Relaxed surfaces of ScMnSi (P-62m)

Miller indices refer to the conventional cell with roughly a = 6.5 Å, c = 3.9 Å. A slab's termination, or an adsorbate's site, needn't be the most stable one. Unless it was free, the lattice is the bulk crystal's, which may come from another functional.

A (11-20) slab (12 Mn, 12 Sc and 12 Si atoms, net moment 1.2 μB), relaxed in r2SCAN with the first 13 atoms held:
36
Lattice="3.9354 0 0 0 11.3937 0 0 0 27.1847" pbc="T T F"
Si 1.968 3.763 11.554
Si 1.968 7.578 11.552
Si 0 11.373 11.564
Sc 0 5.672 12.063
Sc 0 2.351 12.945
Sc 0 8.947 12.948
Mn 1.968 11.387 13.128
Mn 1.968 4.306 14.057
Mn 1.968 7.036 14.071
Si 1.968 1.869 14.855
Si 0 5.664 14.867
Si 1.968 9.448 14.858
Sc 0 11.357 15.367
Mn 1.968 7.141 7.501
Mn 1.968 4.23 7.567
Si 0 5.674 8.15
Si 1.968 1.864 8.315
Si 1.968 9.511 8.343
Sc 0 11.381 8.645
Sc 0 3.239 9.612
Sc 0 8.061 9.615
Mn 1.968 5.678 9.831
Mn 1.968 1.33 10.775
Mn 1.968 10.018 10.783
Sc 0 8.043 16.248
Sc 0 3.228 16.274
Mn 1.968 5.677 16.433
Mn 1.968 1.337 17.384
Mn 1.968 9.964 17.377
Si 0 11.327 18.104
Si 1.968 3.75 18.194
Si 1.968 7.546 18.193
Sc 0 5.654 18.538
Sc 0 2.278 19.388
Sc 0 8.958 19.412
Mn 1.968 11.357 19.7

A (11-21) slab (30 Mn, 30 Sc and 30 Si atoms), relaxed in r2SCAN with the first 30 atoms held:
90
Lattice="10.2762 0 0 0.0268 11.3937 0 0 0 26.3455" pbc="T T F"
Sc 0.903 2.421 11.108
Sc 6.041 3.319 11.105
Sc 6.055 8.117 11.108
Sc 0.916 9.016 11.105
Si 3.637 1.913 11.305
Si 8.778 3.796 11.303
Si 8.788 7.61 11.305
Si 3.653 9.492 11.303
Mn 4.657 5.681 12.51
Mn 9.809 11.378 12.51
Si 7.269 0.004 12.577
Si 2.144 5.701 12.577
Sc 2.452 0.007 12.96
Sc 7.604 5.704 12.96
Mn 5.244 1.367 13.222
Mn 0.122 4.333 13.233
Mn 0.119 7.064 13.222
Mn 5.274 10.03 13.233
Sc 8.165 2.428 13.638
Sc 3.027 3.327 13.635
Sc 3.04 8.124 13.638
Sc 8.178 9.023 13.635
Si 0.622 1.92 13.835
Si 5.763 3.803 13.833
Si 5.774 7.617 13.835
Si 0.639 9.5 13.833
Mn 1.643 5.688 15.04
Mn 6.794 11.385 15.04
Si 4.255 0.011 15.107
Si 9.406 5.708 15.107
Si 3.007 0.039 7.541
Mn 5.432 0.012 7.541
Mn 0.307 5.709 7.541
Si 8.158 5.735 7.541
Sc 3.339 5.684 8.011
Sc 8.491 11.381 8.011
Mn 0.993 1.321 8.135
Mn 6.144 7.017 8.135
Mn 6.129 4.345 8.18
Mn 1.004 10.041 8.18
Sc 3.865 2.382 8.594
Sc 8.999 3.368 8.624
Si 1.501 3.77 8.646
Sc 9.016 8.078 8.594
Sc 3.874 9.064 8.624
Si 6.652 9.466 8.646
Si 6.654 1.916 8.677
Si 1.529 7.613 8.677
Mn 7.651 5.673 10.045
Mn 2.526 11.37 10.045
Si 10.266 0.003 10.081
Si 5.142 5.7 10.081
Sc 0.343 5.687 10.44
Sc 5.494 11.384 10.44
Mn 8.241 1.363 10.68
Mn 3.125 4.319 10.692
Mn 3.116 7.06 10.68
Mn 8.277 10.016 10.692
Sc 9.744 0.007 15.503
Sc 4.619 5.704 15.503
Mn 2.253 1.391 15.739
Mn 7.405 7.088 15.739
Mn 7.391 4.347 15.753
Mn 2.266 10.044 15.753
Sc 5.159 2.409 16.149
Sc 0.034 8.106 16.149
Sc 0.02 3.337 16.159
Sc 5.171 9.034 16.159
Si 7.874 1.902 16.338
Si 2.749 7.599 16.338
Si 2.753 3.83 16.367
Si 7.905 9.527 16.367
Mn 3.815 0.013 17.677
Si 1.298 0.067 17.661
Mn 8.966 5.71 17.677
Si 6.45 5.764 17.661
Sc 6.722 0.012 18.102
Sc 1.597 5.708 18.102
Mn 4.442 4.366 18.204
Mn 9.594 10.063 18.204
Mn 9.526 1.376 18.297
Mn 4.401 7.073 18.297
Sc 7.328 3.317 18.6
Sc 2.203 9.014 18.6
Sc 2.194 2.462 18.676
Sc 7.346 8.158 18.676
Si 4.896 2.001 18.864
Si 10.083 3.767 18.904
Si 10.048 7.697 18.864
Si 4.958 9.464 18.904

A (0001) slab (18 Mn, 18 Sc and 18 Si atoms), relaxed in r2SCAN with the first 18 atoms held:
54
Lattice="6.6068 0 0 0.0416 11.3936 0 0 0 24.7386" pbc="T T F"
Mn 5.813 1.358 11.385
Si 3.312 1.91 11.385
Si 0.013 3.792 11.385
Mn 2.535 4.324 11.385
Mn 4.9 5.674 11.385
Mn 2.53 7.055 11.385
Si 0.03 7.607 11.385
Si 3.338 9.489 11.385
Mn 5.859 10.021 11.385
Mn 1.617 11.371 11.385
Sc 1.405 2.418 13.353
Sc 4.708 3.316 13.353
Sc 0.532 5.696 13.353
Si 3.335 5.693 13.353
Sc 4.729 8.114 13.353
Sc 1.425 9.013 13.353
Si 0.053 11.39 13.353
Sc 3.856 11.392 13.353
Mn 5.793 1.385 7.422
Mn 2.51 7.082 7.422
Mn 1.643 0.016 7.454
Si 3.327 1.916 7.464
Si 6.6 3.779 7.455
Mn 2.474 4.293 7.464
Mn 4.967 5.713 7.454
Si 0.045 7.613 7.464
Si 3.317 9.476 7.455
Mn 5.799 9.989 7.464
Sc 1.414 2.397 9.379
Sc 4.703 3.319 9.408
Sc 0.54 5.689 9.378
Si 3.332 5.68 9.391
Sc 4.738 8.093 9.379
Sc 1.421 9.015 9.408
Si 0.05 11.377 9.391
Sc 3.864 11.386 9.378
Mn 5.813 1.386 15.302
Si 3.305 1.9 15.337
Si 0.028 3.798 15.329
Mn 2.527 4.31 15.293
Mn 4.914 5.667 15.299
Mn 2.531 7.083 15.302
Si 6.63 7.597 15.337
Si 3.353 9.495 15.329
Mn 5.851 10.007 15.293
Mn 1.632 11.364 15.299
Sc 1.372 2.414 17.227
Sc 4.727 3.351 17.167
Sc 0.536 5.676 17.211
Sc 4.696 8.11 17.227
Sc 1.445 9.048 17.167
Sc 3.86 11.373 17.211
Si 6.594 0.022 17.251
Si 3.311 5.719 17.251

A (10-10) slab (6 Mn, 6 Sc and 6 Si atoms, net moment 3.1 μB), relaxed in r2SCAN with the first 6 atoms held:
18
Lattice="3.9354 0 0 0 6.6068 0 0 0 25.3947" pbc="T T F"
Mn 1.968 5.813 11.188
Si 1.968 3.312 11.74
Sc 0 1.405 12.248
Sc 0 4.708 13.147
Si 1.968 0.013 13.622
Mn 1.968 2.535 14.155
Sc 0 1.49 7.511
Si 1.968 3.251 7.924
Mn 1.968 5.764 8.404
Mn 1.968 1.563 9.811
Sc 0 3.809 9.791
Si 0 6.583 9.802
Si 0 3.345 15.517
Mn 1.968 4.908 15.547
Sc 0 0.541 15.559
Mn 1.968 2.517 16.898
Si 1.968 0.007 17.441
Sc 0 4.865 17.847

A (20-21) slab (30 Mn, 30 Sc and 30 Si atoms), relaxed in r2SCAN with the first 32 atoms held:
90
Lattice="10.2762 0 0 -4.2209 12.4539 0 0 0 25.6882" pbc="T T F"
Mn 8.258 0.977 11.294
Mn 6.148 7.204 11.294
Si 3.637 1.234 12.08
Sc 0.903 1.777 12.105
Si 1.526 7.461 12.08
Sc -1.207 8.004 12.105
Mn 7.671 5.208 12.397
Mn 5.561 11.435 12.397
Sc 6.041 2.6 12.468
Mn 3.137 3.683 12.51
Si 5.159 5.199 12.466
Sc 3.93 8.827 12.468
Mn 1.026 9.91 12.51
Si 3.048 11.426 12.466
Si 8.778 2.954 12.843
Sc 0.342 5.046 12.817
Si 6.667 9.181 12.843
Sc -1.769 11.273 12.817
Mn 3.134 6.182 13.609
Mn 1.023 12.409 13.609
Si 0.622 0.212 14.394
Sc 8.165 0.756 14.42
Si -1.488 6.439 14.394
Sc 6.055 6.983 14.42
Mn 4.657 4.186 14.712
Mn 2.547 10.413 14.712
Sc 3.027 1.578 14.783
Mn 0.122 2.661 14.824
Si 2.144 4.177 14.781
Sc 0.916 7.805 14.783
Mn -1.988 8.888 14.824
Si 0.034 10.404 14.781
Si -0.649 3.227 7.427
Si -2.759 9.454 7.427
Sc 6.959 3.742 7.531
Sc 4.849 9.969 7.531
Mn 5.516 0.995 7.759
Mn 3.406 7.222 7.759
Si 3.053 0.961 7.926
Sc 1.767 4.558 7.881
Mn -1.078 5.657 7.906
Si 0.943 7.188 7.926
Sc -0.343 10.785 7.881
Mn -3.188 11.884 7.906
Si 4.582 5.014 8.143
Si 2.471 11.241 8.143
Sc 8.472 0.877 8.198
Sc 6.362 7.104 8.198
Mn 0.989 1.959 8.919
Mn -1.122 8.186 8.919
Sc 3.9 2.799 9.737
Sc 1.79 9.026 9.737
Si 6.65 2.252 9.776
Si 4.539 8.479 9.776
Si 10.257 0.001 10.146
Si 8.147 6.228 10.146
Sc 9.049 3.613 10.154
Mn 6.151 4.701 10.19
Mn 0.37 6.193 10.171
Sc 6.938 9.84 10.154
Mn 4.041 10.928 10.19
Mn -1.74 12.42 10.171
Si 1.515 3.953 10.524
Sc 3.34 6.04 10.486
Si -0.595 10.18 10.524
Sc 1.229 12.267 10.486
Si 5.767 1.927 15.137
Sc 7.605 4.041 15.133
Si 3.657 8.154 15.137
Sc 5.494 10.268 15.133
Mn 0.137 5.156 15.998
Mn -1.974 11.383 15.998
Sc 3.022 6.001 16.729
Sc 0.912 12.228 16.729
Si 5.744 5.424 16.796
Si 3.634 11.651 16.796
Sc 0.066 0.572 17.024
Mn 1.644 3.108 17.016
Sc -2.045 6.799 17.024
Mn -0.466 9.335 17.016
Mn 7.377 1.676 17.109
Si -0.899 3.155 17.088
Mn 5.266 7.903 17.109
Si -3.01 9.382 17.088
Sc 4.596 2.901 17.4
Sc 2.486 9.128 17.4
Si 2.777 0.896 17.504
Si 0.667 7.123 17.504
Mn 7.246 3.938 18.211
Mn 5.135 10.165 18.211

A (21-30) slab (18 Mn, 18 Sc and 18 Si atoms, net moment 1.2 μB), relaxed in r2SCAN with the first 24 atoms held:
54
Lattice="3.9354 0 0 0 17.4159 0 0 0 28.5466" pbc="T T F"
Sc 0 2.886 11.772
Mn 1.968 9.717 11.946
Mn 1.968 5.298 12.045
Sc 0 16.897 12.025
Si 1.968 14.945 12.154
Mn 1.968 12.413 12.452
Sc 0 7.6 12.705
Si 1.968 1.256 12.889
Si 0 5.007 13.605
Sc 0 14.092 13.933
Mn 1.968 3.508 14.107
Sc 0 10.687 14.186
Mn 1.968 16.504 14.207
Si 1.968 8.736 14.316
Mn 1.968 6.203 14.613
Sc 0 1.391 14.866
Si 1.968 12.462 15.05
Si 0 16.214 15.766
Sc 0 7.882 16.094
Sc 0 4.478 16.347
Mn 1.968 14.714 16.269
Mn 1.968 10.294 16.368
Si 1.968 2.526 16.477
Mn 1.968 17.41 16.774
Sc 0 15.176 7.553
Mn 1.968 0.253 7.73
Sc 0 2.478 8.514
Si 1.968 13.698 8.547
Si 0 17.302 9.271
Sc 0 9.105 9.776
Mn 1.968 15.897 9.808
Mn 1.968 11.531 9.887
Si 1.968 3.739 9.957
Sc 0 5.669 9.972
Mn 1.968 1.191 10.279
Sc 0 13.811 10.517
Si 1.968 7.472 10.692
Si 0 11.23 11.447
Sc 0 12.622 17.059
Si 1.968 6.256 17.211
Si 0 10.004 17.931
Sc 0 1.683 18.283
Mn 1.968 8.524 18.418
Mn 1.968 4.073 18.528
Si 1.968 13.756 18.598
Sc 0 15.677 18.62
Mn 1.968 11.224 18.929
Si 1.968 0.085 19.248
Sc 0 6.396 19.214
Si 0 3.785 20.206
Mn 1.968 2.243 20.488
Sc 0 9.381 20.612
Si 1.968 7.625 20.784
Mn 1.968 5.093 21.077

A (21-31) slab (36 Mn, 36 Sc and 36 Si atoms), relaxed in r2SCAN with the first 44 atoms held:
108
Lattice="12.0542 0 0 -3.8773 12.9616 0 0 0 25.9752" pbc="T T F"
Sc 1.005 3.169 10.941
Si 1.657 5.866 10.916
Sc 5.094 9.65 10.941
Si 5.746 12.347 10.916
Si 9.481 6.394 11.242
Si 1.516 12.875 11.242
Mn 3.454 1.533 11.277
Mn 7.542 8.014 11.277
Si 1.174 0.455 11.553
Mn 10.111 3.993 11.638
Si 5.263 6.936 11.553
Mn 2.145 10.473 11.638
Mn 6.034 2.308 11.719
Mn -1.931 8.789 11.719
Sc 7.239 5.024 12.036
Sc -0.726 11.505 12.036
Sc 10.781 1.26 12.621
Sc 2.816 7.74 12.621
Si 8.338 2.585 12.812
Sc -0.28 6.37 12.837
Si 0.372 9.066 12.812
Sc 3.809 12.85 12.837
Si 4.108 3.113 13.138
Si 8.197 9.594 13.138
Mn 2.169 4.734 13.173
Mn 6.257 11.215 13.173
Si -0.111 3.656 13.449
Si 3.978 10.136 13.449
Mn 4.738 0.712 13.534
Mn 8.826 7.193 13.534
Mn 4.75 5.508 13.615
Mn -3.216 11.989 13.615
Sc 1.866 1.743 13.932
Sc 5.955 8.224 13.932
Sc 9.497 4.46 14.517
Sc 1.531 10.941 14.517
Sc 6.401 3.089 14.733
Si 7.053 5.786 14.708
Sc -1.565 9.57 14.733
Si -0.913 12.266 14.708
Si 2.823 6.314 15.034
Si 6.912 12.795 15.034
Mn 8.85 1.453 15.069
Mn 0.884 7.934 15.069
Si 0.018 0.008 7.445
Si 4.106 6.489 7.445
Mn 10.043 1.531 7.52
Mn 2.077 8.012 7.52
Si 7.765 0.482 7.82
Si -0.201 6.963 7.82
Mn 4.696 4.182 7.917
Mn 8.785 10.663 7.917
Mn 0.644 2.291 7.975
Mn 4.732 8.772 7.975
Sc 1.795 5.178 8.287
Sc 5.884 11.659 8.287
Sc 5.444 1.353 8.837
Sc 9.533 7.834 8.837
Si 2.956 2.646 8.874
Si 7.044 9.127 8.874
Sc 6.322 6.466 9.043
Sc -1.644 12.947 9.043
Si 10.806 3.231 9.288
Si 2.841 9.712 9.288
Mn 8.817 4.825 9.385
Mn 0.851 11.306 9.385
Si 6.545 3.735 9.608
Si -1.421 10.216 9.608
Mn 11.405 0.786 9.817
Mn -0.665 5.601 9.813
Mn 3.439 7.267 9.817
Mn 3.423 12.081 9.813
Sc 8.55 1.831 10.119
Sc 0.585 8.311 10.119
Sc 4.078 4.526 10.736
Sc 8.167 11.007 10.736
Si 6.569 0.385 15.318
Si -1.397 6.865 15.318
Mn 3.487 3.914 15.441
Mn 7.576 10.395 15.441
Mn -0.61 2.208 15.528
Mn 3.479 8.689 15.528
Sc 0.594 4.94 15.796
Sc 4.683 11.421 15.796
Sc 4.141 1.167 16.447
Sc 8.229 7.648 16.447
Si 1.71 2.508 16.591
Si 5.799 8.989 16.591
Sc 5.12 6.303 16.652
Sc -2.846 12.784 16.652
Si 9.505 3.011 16.977
Mn 7.616 4.688 16.973
Si 1.539 9.492 16.977
Mn -0.35 11.169 16.973
Si 5.315 3.595 17.27
Si -2.651 10.076 17.27
Mn 10.109 0.605 17.354
Mn 10.177 5.381 17.409
Mn 2.143 7.086 17.354
Mn 2.211 11.861 17.409
Sc 7.275 1.574 17.645
Sc -0.69 8.054 17.645
Sc 2.844 4.437 18.169
Sc 6.933 10.918 18.169
Sc -0.228 2.961 18.37
Sc 3.86 9.442 18.37
Si 0.411 5.592 18.535
Si 4.5 12.073 18.535

A (30-31) slab (36 Mn, 36 Sc and 36 Si atoms), relaxed in r2SCAN with the first 42 atoms held:
108
Lattice="13.1498 0 0 3.2985 13.1209 0 0 0 25.1924" pbc="T T F"
Mn 1.573 1.775 10.868
Mn 8.148 1.775 10.868
Si 3.299 6.141 10.884
Si 9.874 6.141 10.884
Si 6.577 10.519 10.875
Si 13.152 10.519 10.875
Sc 7.968 8.138 11.275
Sc 14.543 8.138 11.275
Mn 5.78 5.909 11.362
Mn 12.355 5.909 11.362
Sc 3.822 3.537 11.745
Si 6.566 3.538 11.743
Sc 10.397 3.537 11.745
Si 13.141 3.538 11.743
Mn 5.769 1.18 12.096
Mn 12.343 1.18 12.096
Sc 4.692 12.063 12.2
Sc 11.267 12.063 12.2
Si 3.279 0.94 12.592
Si 9.854 0.94 12.592
Mn 1.573 5.316 12.585
Mn 8.148 5.316 12.585
Si 3.299 9.682 12.601
Si 9.874 9.682 12.601
Sc 7.968 11.679 12.992
Sc 14.543 11.679 12.992
Mn 5.78 9.45 13.079
Mn 12.355 9.45 13.079
Sc 3.822 7.078 13.462
Si 6.566 7.079 13.46
Sc 10.397 7.078 13.462
Si 13.141 7.079 13.46
Mn 5.769 4.721 13.813
Mn 12.343 4.721 13.813
Sc 1.393 2.484 13.917
Sc 7.968 2.484 13.917
Si 6.576 0.102 14.318
Si 13.151 0.102 14.318
Si 3.279 4.481 14.308
Si 9.854 4.481 14.308
Mn 8.148 8.857 14.302
Mn 14.723 8.857 14.302
Si 6.44 12.182 7.484
Si 13.015 12.182 7.484
Sc 1.482 1.116 7.912
Sc 8.057 1.116 7.912
Mn 8.943 11.936 7.949
Mn 15.518 11.936 7.949
Sc 7.031 9.64 8.319
Sc 13.606 9.64 8.319
Si 3.229 9.562 8.396
Si 9.803 9.562 8.396
Mn 2.488 7.221 8.639
Mn 9.063 7.221 8.639
Sc 4.727 4.959 8.817
Sc 11.302 4.959 8.817
Si 6.6 6.93 9.117
Si 13.175 6.93 9.117
Mn 4.806 11.337 9.119
Mn 11.38 11.337 9.119
Si 3.307 2.638 9.155
Si 9.882 2.638 9.155
Sc 1.37 4.556 9.539
Sc 7.945 4.556 9.539
Mn 5.783 2.387 9.638
Mn 12.358 2.387 9.638
Si 0.01 0.033 9.96
Sc 3.815 0.007 10.003
Si 6.585 0.033 9.96
Sc 10.39 0.007 10.003
Sc 4.71 8.518 10.441
Sc 11.285 8.518 10.441
Mn 9.06 10.813 10.462
Mn 15.635 10.813 10.462
Sc 4.693 2.097 14.7
Sc 11.267 2.097 14.7
Mn 5.795 12.968 14.749
Mn 12.37 12.968 14.749
Sc 3.827 10.616 15.2
Si 6.597 10.604 15.226
Sc 10.402 10.616 15.2
Si 13.172 10.604 15.226
Mn 5.784 8.254 15.553
Mn 12.359 8.254 15.553
Sc 7.959 6.059 15.675
Sc 14.534 6.059 15.675
Si 3.285 7.999 16.028
Si 9.86 7.999 16.028
Si 6.595 3.658 16.112
Si 13.17 3.658 16.112
Mn 8.115 12.403 16.077
Mn 14.69 12.403 16.077
Sc 4.657 5.667 16.405
Sc 11.232 5.667 16.405
Mn 2.515 3.428 16.514
Mn 9.09 3.428 16.514
Sc 0.509 0.932 16.854
Sc 7.084 0.932 16.854
Si 3.262 1.069 16.855
Si 9.836 1.069 16.855
Mn 5.678 11.807 17.243
Mn 12.252 11.807 17.243
Sc 8.069 9.516 17.294
Sc 14.644 9.516 17.294
Mn 4.708 2.987 17.669
Mn 11.283 2.987 17.669
Si 3.166 11.537 17.728
Si 9.741 11.537 17.728
